Relaxed structures from a DFT study of atomic O adsorbed on Ru(0001) precovered with 2.9 tmm per nm²

They can include metastable forms and reference structures, such as a clean host or a free molecule. Learned potentials proposed many of the starting structures, and made any amorphous part.

A slab (C12H18ORu64), relaxed in rev-vdW-DF2 with the first 32 atoms held:
95
Lattice="10.8425 0 0 -5.4212 9.3898 0 0 0 22.5" pbc="T T F"
Ru 0 1.565 6
Ru 2.711 1.565 6
Ru 5.421 1.565 6
Ru 8.132 1.565 6
Ru -1.355 3.912 6
Ru 1.355 3.912 6
Ru 4.066 3.912 6
Ru 6.777 3.912 6
Ru -2.711 6.26 6
Ru 0 6.26 6
Ru 2.711 6.26 6
Ru 5.421 6.26 6
Ru -4.066 8.607 6
Ru -1.355 8.607 6
Ru 1.355 8.607 6
Ru 4.066 8.607 6
Ru 1.355 0.783 8.138
Ru 4.066 0.783 8.138
Ru 6.777 0.783 8.138
Ru 9.487 0.783 8.138
Ru 0 3.13 8.138
Ru 2.711 3.13 8.138
Ru 5.421 3.13 8.138
Ru 8.132 3.13 8.138
Ru -1.355 5.477 8.138
Ru 1.355 5.477 8.138
Ru 4.066 5.477 8.138
Ru 6.777 5.477 8.138
Ru -2.711 7.825 8.138
Ru 0 7.825 8.138
Ru 2.711 7.825 8.138
Ru 5.421 7.825 8.138
Ru 4.069 8.609 10.224
Ru 0.013 1.551 10.264
Ru 2.724 1.565 10.267
Ru 5.412 1.554 10.258
Ru 8.139 1.561 10.277
Ru -1.355 3.911 10.259
Ru 1.372 3.907 10.261
Ru 4.072 3.906 10.262
Ru 6.782 3.897 10.259
Ru 2.729 6.246 10.268
Ru -2.697 6.256 10.269
Ru 0.008 6.26 10.28
Ru 5.411 6.277 10.277
Ru -4.074 8.613 10.3
Ru -1.344 8.606 10.285
Ru 1.353 8.601 10.26
Ru 9.482 0.807 12.336
Ru 5.411 3.111 12.291
Ru 8.136 3.105 12.295
Ru -0.053 3.151 12.333
Ru 6.83 5.419 12.337
Ru -1.333 5.482 12.297
Ru 1.401 5.504 12.303
Ru -2.737 7.833 12.333
Ru 2.702 7.785 12.338
Ru 1.362 0.833 12.383
Ru 4.072 0.769 12.377
Ru 6.783 0.801 12.355
Ru 2.704 3.174 12.37
Ru 4.124 5.439 12.392
Ru 0.049 7.788 12.37
Ru 5.512 7.821 12.433
O 4.005 8.62 13.575
C 6.489 7.374 14.322
C 6.168 5.94 14.439
C 4.317 0.58 14.515
C 6.808 0.71 14.521
C 1.044 1.183 14.507
C 1.015 2.638 14.489
C -0.245 3.33 14.497
C 2.257 3.4 14.479
C 7.238 4.993 14.486
C 4.757 5.527 14.5
H -3.254 7.563 14.465
C 0.223 7.851 14.534
C 0.183 9.299 14.508
H 0.09 0.734 14.815
H 7.01 3.975 14.821
H -0.22 4.374 14.834
H 2.131 4.452 14.779
H -2.621 5.354 14.807
H 7.721 0.211 14.86
H 6.679 1.713 14.947
H -1.11 2.768 14.869
H 4.094 6.289 14.935
H 1.165 7.409 14.882
H -1.905 9.354 14.936
H 1.893 0.754 15.044
H 4.347 1.582 14.958
H 3.089 2.936 15.02
H 4.614 4.548 14.976
H -0.659 7.374 14.979
H 5.936 8.047 14.989

A slab (C12H18ORu64), relaxed in rev-vdW-DF2 with the first 32 atoms held:
95
Lattice="10.8425 0 0 -5.4212 9.3898 0 0 0 22.5" pbc="T T F"
Ru 0 1.565 6
Ru 2.711 1.565 6
Ru 5.421 1.565 6
Ru 8.132 1.565 6
Ru -1.355 3.912 6
Ru 1.355 3.912 6
Ru 4.066 3.912 6
Ru 6.777 3.912 6
Ru -2.711 6.26 6
Ru 0 6.26 6
Ru 2.711 6.26 6
Ru 5.421 6.26 6
Ru -4.066 8.607 6
Ru -1.355 8.607 6
Ru 1.355 8.607 6
Ru 4.066 8.607 6
Ru 1.355 0.783 8.138
Ru 4.066 0.783 8.138
Ru 6.777 0.783 8.138
Ru 9.487 0.783 8.138
Ru 0 3.13 8.138
Ru 2.711 3.13 8.138
Ru 5.421 3.13 8.138
Ru 8.132 3.13 8.138
Ru -1.355 5.477 8.138
Ru 1.355 5.477 8.138
Ru 4.066 5.477 8.138
Ru 6.777 5.477 8.138
Ru -2.711 7.825 8.138
Ru 0 7.825 8.138
Ru 2.711 7.825 8.138
Ru 5.421 7.825 8.138
Ru -0.008 1.558 10.249
Ru -1.349 3.906 10.247
Ru -1.357 8.609 10.237
Ru 2.722 1.565 10.275
Ru 5.423 1.555 10.268
Ru 8.148 1.569 10.264
Ru 1.36 3.902 10.266
Ru 4.068 3.911 10.26
Ru 6.793 3.919 10.26
Ru -2.7 6.248 10.279
Ru -0.011 6.274 10.279
Ru 2.714 6.258 10.272
Ru 5.434 6.258 10.277
Ru -4.067 8.597 10.261
Ru 1.344 8.598 10.293
Ru 4.079 8.602 10.281
Ru 1.361 0.822 12.344
Ru 4.068 0.808 12.346
Ru 6.824 0.802 12.302
Ru -0.012 3.123 12.286
Ru 2.718 3.116 12.297
Ru 5.368 3.101 12.344
Ru 4.073 5.491 12.295
Ru -2.744 7.787 12.35
Ru 2.681 7.835 12.331
Ru 9.491 0.792 12.359
Ru 8.12 3.111 12.36
Ru -1.31 5.44 12.39
Ru 1.395 5.426 12.356
Ru 6.771 5.484 12.38
Ru 0.087 7.827 12.431
Ru 5.461 7.811 12.369
O -1.428 8.624 13.57
C 1.042 7.474 14.342
C 0.14 0.101 14.501
C 9.714 0.792 14.51
C 1.371 0.854 14.51
C 7.587 2.9 14.451
C 5.088 3.02 14.516
C 6.361 3.682 14.474
C 1.722 5.078 14.521
C 6.449 5.133 14.501
C -0.744 5.655 14.508
C 0.674 6.048 14.456
H 2.144 7.626 14.495
C 5.584 8.046 14.517
H 7.432 1.857 14.762
H 2.26 0.324 14.867
H 9.772 1.819 14.882
H 1.288 1.874 14.905
H 5.079 1.986 14.876
H 4.235 3.611 14.865
H 1.465 4.072 14.869
H 2.706 5.425 14.855
H 5.535 5.611 14.869
H -1.402 6.443 14.902
H -4.324 7.616 14.889
H 8.885 0.232 14.961
H 8.423 3.357 14.996
H -0.905 4.697 15.022
H 7.346 5.525 14.998
H 4.695 7.584 14.967
H 0.498 8.18 14.987

A slab (C12H18ORu64), relaxed in rev-vdW-DF2 with the first 32 atoms held:
95
Lattice="10.8425 0 0 -5.4212 9.3898 0 0 0 22.5" pbc="T T F"
Ru 0 1.565 6
Ru 2.711 1.565 6
Ru 5.421 1.565 6
Ru 8.132 1.565 6
Ru -1.355 3.912 6
Ru 1.355 3.912 6
Ru 4.066 3.912 6
Ru 6.777 3.912 6
Ru -2.711 6.26 6
Ru 0 6.26 6
Ru 2.711 6.26 6
Ru 5.421 6.26 6
Ru -4.066 8.607 6
Ru -1.355 8.607 6
Ru 1.355 8.607 6
Ru 4.066 8.607 6
Ru 1.355 0.783 8.138
Ru 4.066 0.783 8.138
Ru 6.777 0.783 8.138
Ru 9.487 0.783 8.138
Ru 0 3.13 8.138
Ru 2.711 3.13 8.138
Ru 5.421 3.13 8.138
Ru 8.132 3.13 8.138
Ru -1.355 5.477 8.138
Ru 1.355 5.477 8.138
Ru 4.066 5.477 8.138
Ru 6.777 5.477 8.138
Ru -2.711 7.825 8.138
Ru 0 7.825 8.138
Ru 2.711 7.825 8.138
Ru 5.421 7.825 8.138
Ru -0.008 1.558 10.249
Ru -1.348 3.906 10.247
Ru -1.357 8.609 10.237
Ru 2.723 1.566 10.274
Ru 5.423 1.556 10.268
Ru 8.149 1.569 10.264
Ru 1.36 3.902 10.266
Ru 4.069 3.911 10.26
Ru 6.794 3.919 10.26
Ru -2.7 6.248 10.28
Ru -0.011 6.274 10.279
Ru 2.714 6.258 10.272
Ru 5.434 6.259 10.277
Ru -4.067 8.597 10.261
Ru 1.345 8.599 10.292
Ru 4.08 8.602 10.281
Ru 1.362 0.823 12.344
Ru 4.069 0.809 12.346
Ru 6.825 0.803 12.302
Ru -0.011 3.124 12.286
Ru 2.719 3.117 12.297
Ru 5.37 3.102 12.344
Ru 4.073 5.491 12.295
Ru -2.741 7.788 12.349
Ru 2.682 7.836 12.331
Ru 9.492 0.793 12.359
Ru 8.121 3.113 12.361
Ru -1.307 5.441 12.39
Ru 1.397 5.426 12.355
Ru 6.772 5.485 12.38
Ru 0.088 7.828 12.431
Ru 5.462 7.812 12.369
O -1.425 8.624 13.571
C 1.053 7.478 14.338
C 0.144 0.107 14.5
C 9.719 0.799 14.509
C 1.376 0.858 14.509
C 7.601 2.913 14.456
C 5.103 3.03 14.516
C 6.375 3.694 14.476
C 1.734 5.082 14.52
C 6.46 5.144 14.504
C -0.733 5.658 14.507
C 0.686 6.052 14.454
H 2.155 7.63 14.489
C 5.587 8.051 14.516
H 7.448 1.871 14.77
H 2.265 0.327 14.866
H 9.78 1.827 14.879
H 1.294 1.878 14.904
H 5.096 1.996 14.878
H 4.249 3.619 14.866
H 1.477 4.077 14.87
H 2.719 5.429 14.852
H 5.546 5.621 14.873
H -1.39 6.445 14.902
H -4.32 7.622 14.888
H 8.89 0.241 14.963
H 8.437 3.373 14.998
H -0.89 4.7 15.022
H 7.358 5.538 14.997
H 4.699 7.59 14.968
H 0.512 8.184 14.985
